Relaxed surfaces of HoPtAu (P-62m)

Miller indices refer to the conventional cell with roughly a = 7.6 Å, c = 3.7 Å. A slab's termination, or an adsorbate's site, needn't be the most stable one. Unless it was free, the lattice is the bulk crystal's, which may come from another functional.

A (11-21) slab (12 Au, 12 Ho and 12 Pt atoms), relaxed in r2SCAN with the first 18 atoms held:
36
Lattice="8.3888 0 0 -1.7989 8.1936 0 0 0 24.5361" pbc="T T F"
Pt 5.791 0.247 10.297
Pt -1 5.71 10.297
Ho 5.823 3.203 10.594
Ho 1.879 6.374 10.594
Ho 0.282 0.351 11.018
Au 3.327 1.276 11.018
Au 0.533 3.523 11.018
Au 4.924 6.122 11.484
Pt 3.194 3.971 11.611
Pt 7.388 2.233 12.925
Pt 0.597 7.695 12.925
Ho 5.275 0.166 13.222
Ho -0.969 5.188 13.222
Ho 1.879 2.337 13.645
Au 4.924 3.261 13.646
Au 2.13 5.509 13.646
Au 6.521 8.108 14.111
Pt 4.791 5.957 14.239
Pt 5.899 3.663 7.91
Pt 2.313 6.548 7.91
Ho 4.183 1.173 8.137
Ho 0.249 4.338 8.137
Au 7.385 1.31 8.302
Au -0.304 7.494 8.302
Ho 5.184 6.445 8.5
Au 3.297 4.099 8.779
Pt 1.57 1.952 8.874
Pt 4.051 1.525 15.579
Pt 0.621 4.284 15.579
Ho 6.962 2.114 15.793
Ho 0.572 7.253 15.793
Ho 3.458 4.3 16.092
Au 6.51 5.166 16.215
Au 3.649 7.466 16.215
Au 1.486 1.847 16.592
Pt 6.379 7.931 16.846

A (11-21) slab (24 Au, 24 Ho and 24 Pt atoms), relaxed in r2SCAN with the first 26 atoms held:
72
Lattice="8.3888 0 0 3.5978 16.3872 0 0 0 25.8499" pbc="T T F"
Pt 0.798 2.484 11.611
Pt 7.59 7.946 11.611
Pt 2.597 10.678 11.611
Pt 9.389 16.14 11.611
Ho 3.678 1.819 11.908
Ho 7.622 4.991 11.908
Ho 5.477 10.013 11.908
Ho 9.421 13.185 11.908
Au 2.332 4.671 12.332
Au 5.126 6.918 12.332
Ho 2.081 7.842 12.332
Au 4.13 12.864 12.332
Au 6.925 15.111 12.332
Ho 3.88 16.036 12.332
Au 6.723 2.071 12.797
Au 8.522 10.265 12.797
Pt 4.993 4.222 12.925
Pt 6.792 12.416 12.925
Pt 2.395 0.498 14.239
Pt 9.187 5.961 14.239
Pt 4.194 8.692 14.239
Pt 10.986 14.154 14.239
Ho 0.83 3.005 14.535
Ho 7.074 8.027 14.535
Ho 2.629 11.199 14.535
Ho 8.873 16.221 14.535
Pt 8.011 0.415 7.809
Pt 4.138 1.764 9.227
Pt 7.693 4.638 9.214
Pt 5.864 9.869 9.218
Pt 9.382 12.661 9.228
Ho 2.015 3.863 9.434
Ho 5.969 7.063 9.446
Ho 7.764 15.291 9.444
Au 1.605 0.777 9.538
Ho 3.778 12.101 9.46
Au 9.19 6.956 9.583
Au 3.256 8.908 9.603
Au 10.863 14.959 9.569
Ho 6.977 1.81 9.71
Ho 8.738 9.956 9.811
Au 5.1 4.185 10.088
Au 6.801 12.324 10.104
Pt 3.338 6.262 10.195
Pt 5.126 14.503 10.202
Au 6.733 4.919 14.938
Ho 3.668 5.844 14.934
Au 3.91 2.686 14.951
Au 5.804 10.831 14.952
Au 8.545 13.078 14.964
Ho 5.511 14.032 14.973
Au 8.312 0.099 15.359
Pt 6.579 2.226 15.554
Pt 8.478 10.351 15.602
Au 10.17 8.194 15.672
Pt 2.393 3.898 16.905
Pt 5.815 6.622 16.905
Pt 4.304 12.097 16.878
Pt 7.677 14.855 16.874
Ho 8.662 5.934 17.039
Ho 4.284 9.194 17.023
Ho 2.387 0.914 17.093
Ho 10.595 14.299 17.087
Ho 5.241 3.856 17.388
Ho 7.121 12.074 17.412
Au 5.466 0.717 17.542
Au 8.284 2.981 17.542
Au 7.197 8.885 17.48
Au 10.167 11.346 17.485
Au 3.166 6.45 17.743
Au 5.128 14.526 17.92
Pt 8.214 0.237 18.148

A (10-10) slab (12 Au, 12 Ho and 12 Pt atoms), relaxed in r2SCAN:
36
Lattice="7.3203 0 0 0 7.5481 0 0 0 28.4138" pbc="T T F"
Au 1.66 1.922 7.957
Ho 0.158 4.636 8.134
Au 3.944 5.737 8.669
Au 1.614 6.912 9.27
Pt 6.237 6.717 9.563
Pt 5.552 3.813 9.802
Pt 2.175 3.959 9.844
Ho 3.877 1.423 10.137
Ho 0.168 1.723 10.388
Ho 0.243 5.329 11.656
Ho 3.873 5.409 11.69
Pt 2.087 0.115 11.993
Pt 5.655 0.127 12.07
Au 2.136 2.84 12.383
Au 5.571 2.884 12.408
Pt 0.196 3.864 14.111
Ho 0.193 0.956 14.203
Ho 3.853 0.956 14.211
Au 2.04 5.941 14.184
Au 5.7 5.941 14.23
Pt 3.856 3.864 14.303
Au 5.797 2.84 16.03
Au 1.911 2.884 16.006
Pt 1.995 0.127 16.343
Pt 5.747 0.115 16.42
Ho 0.213 5.409 16.724
Ho 3.903 5.329 16.758
Ho 3.828 1.723 18.026
Ho 0.217 1.423 18.277
Pt 1.892 3.813 18.612
Pt 5.836 3.959 18.57
Pt 2.577 6.717 18.851
Au 5.274 6.912 19.144
Au 0.284 5.737 19.745
Ho 3.818 4.636 20.28
Au 5.32 1.922 20.456

A (30-32) slab (24 Au, 24 Ho and 24 Pt atoms), relaxed in r2SCAN:
72
Lattice="7.5481 0 0 0 17.0732 0 0 0 25.6463" pbc="T T F"
Au 1.043 16.863 7.681
Pt 0.09 2.285 7.8
Ho 2.472 14.028 7.925
Ho 2.801 2.298 8.061
Au 1.689 10.814 8.139
Au 0.877 4.944 8.209
Pt 3.628 5.213 8.202
Pt 3.765 16.66 8.187
Ho 2.226 7.629 8.45
Au 5.544 3.447 9.134
Au 4.718 9.42 9.064
Pt 3.879 11.995 9.141
Ho 6.003 6.536 9.232
Pt 0.13 14.807 9.231
Ho 6.727 11.972 9.345
Ho 6.184 0.395 9.449
Pt 7.485 9.087 9.359
Au 4.995 14.527 9.423
Au 1.061 2.172 10.502
Ho 2.299 16.389 10.487
Pt 3.834 1.867 10.663
Au 1.741 13.116 10.679
Pt 7.472 4.643 10.762
Ho 2.914 4.694 10.801
Pt 3.746 7.523 10.817
Ho 2.275 10.102 10.982
Au 0.999 7.194 11.125
Au 4.785 11.814 11.785
Ho 6.111 8.972 11.94
Pt 3.802 14.392 11.94
Ho 6.726 14.419 12.018
Pt 7.519 0.175 12.059
Pt 7.526 11.555 12.109
Au 5.512 5.919 12.218
Au 4.776 16.947 12.343
Ho 6.058 2.741 12.383
Ho 2.284 1.669 13.263
Au 1.002 4.537 13.304
Au 1.738 15.565 13.428
Pt 3.752 9.928 13.537
Pt 3.745 4.235 13.587
Ho 2.951 7.065 13.629
Pt 0.028 7.091 13.706
Ho 2.336 12.511 13.707
Au 1.011 9.669 13.861
Au 4.773 14.29 14.522
Ho 6.049 11.382 14.665
Pt 7.52 13.96 14.829
Ho 6.688 16.789 14.845
Pt 3.698 16.841 14.885
Pt 0.06 2.543 14.984
Au 5.515 8.367 14.967
Au 4.835 2.238 15.144
Ho 6.073 5.094 15.159
Ho 2.409 4.015 16.198
Au 1.221 6.957 16.223
Ho 2.953 9.512 16.302
Pt 3.711 12.396 16.287
Pt 3.904 6.676 16.415
Ho 2.228 14.947 16.415
Au 1.77 0.963 16.513
Pt 0.105 9.489 16.505
Au 0.944 12.063 16.583
Ho 6 13.854 17.196
Pt 7.402 16.27 17.445
Au 4.651 16.54 17.437
Pt 7.539 4.823 17.459
Au 5.464 10.669 17.508
Ho 6.575 2.113 17.585
Ho 6.246 7.456 17.721
Pt 3.864 2.125 17.847
Au 4.817 4.62 17.965

A (10-11) slab (12 Au, 12 Ho and 12 Pt atoms), relaxed in r2SCAN with the first 14 atoms held:
36
Lattice="7.5481 0 0 3.7741 7.4918 0 0 0 27.7539" pbc="T T F"
Au 1.035 1.118 11.74
Pt 3.774 0.781 11.928
Ho 2.922 3.576 12.46
Pt 7.548 3.576 12.46
Pt 3.774 6.372 12.993
Au 8.583 6.035 13.181
Ho 6.087 1.368 13.697
Au 5.478 4.47 14.057
Ho 2.313 0.081 14.418
Au 8.583 2.906 14.933
Pt 3.774 2.569 15.122
Ho 2.922 5.365 15.654
Pt 7.548 5.365 15.654
Pt 7.548 0.668 16.186
Au 5.281 0.992 7.886
Ho 6.12 3.944 8.308
Au 4.751 6.787 8.64
Pt 7.504 6.422 8.854
Pt 7.586 1.756 9.13
Ho 2.878 1.719 9.362
Pt 3.811 4.509 9.819
Au 8.649 4.189 9.978
Ho 9.843 7.023 10.436
Au 5.525 2.621 10.897
Ho 6.092 5.802 11.243
Au 4.783 0.315 16.363
Ho 6.063 3.146 16.825
Au 5.55 6.376 17.307
Ho 2.365 1.914 17.663
Au 8.727 4.751 18.121
Pt 3.883 4.457 18.356
Ho 10.365 7.224 18.687
Pt 7.548 7.192 19.034
Pt 7.517 2.443 19.082
Au 4.773 2.133 19.507
Ho 6.28 4.879 19.78

A (20-21) slab (15 Au, 15 Ho and 15 Pt atoms), relaxed in r2SCAN with the first 15 atoms held:
45
Lattice="7.5481 0 0 3.7741 9.8142 0 0 0 26.861" pbc="T T F"
Ho 2.922 5.46 11.327
Pt 7.548 5.46 11.327
Au 8.583 2.901 11.445
Pt 3.774 2.644 11.733
Ho 2.313 0.062 11.877
Au 5.478 6.825 12.546
Ho 6.087 3.775 13.214
Pt 7.548 1.192 13.358
Au 4.809 0.935 13.646
Pt 7.548 8.19 13.765
Ho 10.47 8.19 13.765
Au 8.583 5.631 13.883
Pt 3.774 5.374 14.171
Ho 2.313 2.792 14.315
Au 5.478 9.555 14.984
Au 5.698 1.218 7.957
Ho 9.832 8.078 8.56
Pt 3.712 5.625 8.698
Pt 7.735 2.768 8.805
Au 8.522 5.388 8.759
Au 0.949 0.161 8.964
Ho 2.946 2.652 8.958
Pt 7.503 9.685 9.331
Ho 6.057 7.111 9.532
Au 5.536 4.013 10.031
Ho 6.117 1.063 10.798
Pt 3.782 8.273 10.926
Au 8.594 8.022 11.235
Ho 6.121 6.507 15.66
Pt 7.598 3.956 15.869
Au 4.843 3.671 16.062
Ho 6.703 1.133 16.19
Pt 3.727 1.163 16.207
Au 8.603 8.431 16.281
Pt 3.799 8.124 16.601
Ho 2.388 5.509 16.791
Au 1.787 2.597 17.589
Ho 6.06 9.311 18.012
Pt 7.568 6.652 18.155
Ho 6.625 3.914 18.541
Au 4.789 6.488 18.595
Pt 3.901 3.968 18.744
Pt 7.47 0.962 18.826
Au 4.724 1.276 18.767
Ho 9.846 8.373 18.924
